Relaxed crystal structures

Sr2CoO3F (Fmm2), relaxed in r2SCAN+U+rVV10:
{"group": "Fmm2", "cell": {"a": 5.358, "b": 5.455, "c": 12.89}, "sites": [["Sr", "4a", 0, 0, 0], ["Sr", "4a", 0, 0, 0.2741], ["Co", "4a", 0, 0, 0.6211], ["O", "4a", 0, 0, 0.4681], ["O", "8b", 0.25, 0.25, 0.142], ["F", "4a", 0, 0, 0.8118]]}

CoOF (Cm), relaxed in r2SCAN+U+rVV10:
{"group": "Cm", "cell": {"a": 5.165, "b": 3.036, "c": 4.335, "beta": 90.48}, "sites": [["Co", "2a", 0, 0, 0], ["O", "2a", 0.3129, 0, 0.1731], ["F", "2a", 0.6535, 0, 0.7307]]}

CoOF (Pmmn), relaxed in r2SCAN+U+rVV10:
{"group": "Pmmn", "origin": 2, "cell": {"a": 3.113, "b": 3.613, "c": 5.639}, "sites": [["Co", "2a", 0.25, 0.25, 0.1733], ["O", "2b", 0.25, 0.75, 0.0875], ["F", "2b", 0.25, 0.75, 0.6196]]}

CoPO3F (Cmc21), relaxed in r2SCAN+U+rVV10:
{"group": "Cmc2_1", "cell": {"a": 5.253, "b": 8.218, "c": 6.281}, "sites": [["Co", "4a", 0, 0.0188, 0.015], ["P", "4a", 0, 0.3704, 0.2439], ["O", "4a", 0, 0.2567, 0.0596], ["O", "8b", 0.2427, 0.4714, 0.2625], ["F", "4a", 0, 0.264, 0.4549]]}

CoB2O3F2 (Cm), relaxed in r2SCAN+U+rVV10:
{"group": "Cm", "cell": {"a": 4.464, "b": 7.748, "c": 4.805, "beta": 111.75}, "sites": [["Co", "2a", 0, 0, 0], ["B", "4b", 0.1217, 0.3339, 0.3253], ["O", "2a", 0.6855, 0, 0.2148], ["O", "4b", 0.2757, 0.1939, 0.2273], ["F", "4b", 0.256, 0.3355, 0.6515]]}

Be2CoBO3F3 (Cm), relaxed in r2SCAN+U+rVV10:
{"group": "Cm", "cell": {"a": 4.514, "b": 7.915, "c": 4.858, "beta": 89.11}, "sites": [["Co", "2a", 0.65, 0, 0.699], ["B", "2a", 0.0015, 0, 0.1253], ["Be", "4b", -0.0079, 0.3291, 0.1449], ["O", "2a", 0.3162, 0, 0.0387], ["O", "4b", 0.84, 0.1514, 0.032], ["F", "2a", -0.0001, 0, 0.4229], ["F", "4b", -0.0104, 0.3267, 0.4593]]}

CoB2O3F2 (Cmc21), relaxed in r2SCAN+U+rVV10:
{"group": "Cmc2_1", "cell": {"a": 7.745, "b": 4.466, "c": 8.916}, "sites": [["Co", "4a", 0, 0.8055, 0], ["B", "8b", 0.334, 0.7979, 0.1629], ["O", "4a", 0, 0.4046, 0.1068], ["O", "8b", 0.1936, 0.9904, 0.1144], ["F", "8b", 0.3358, 0.8047, 0.3261]]}

CoB2O3F2 (R32), relaxed in r2SCAN+U+rVV10:
{"group": "R32", "cell": {"a": 4.683, "c": 11.921}, "sites": [["Co", "3a", 0, 0, 0], ["B", "6c", 0, 0, 0.297], ["O", "9d", 0.4188, 0, 0], ["F", "6c", 0, 0, 0.1766]]}

CoB2O3F2 (R3), relaxed in r2SCAN+U+rVV10:
{"group": "R3", "cell": {"a": 4.496, "c": 14.118}, "sites": [["Co", "3a", 0, 0, 0], ["B", "3a", 0, 0, 0.7592], ["B", "3a", 0, 0, 0.4318], ["O", "9b", 0.3948, -0.0002, 0.0613], ["F", "3a", 0, 0, 0.8629], ["F", "3a", 0, 0, 0.5306]]}
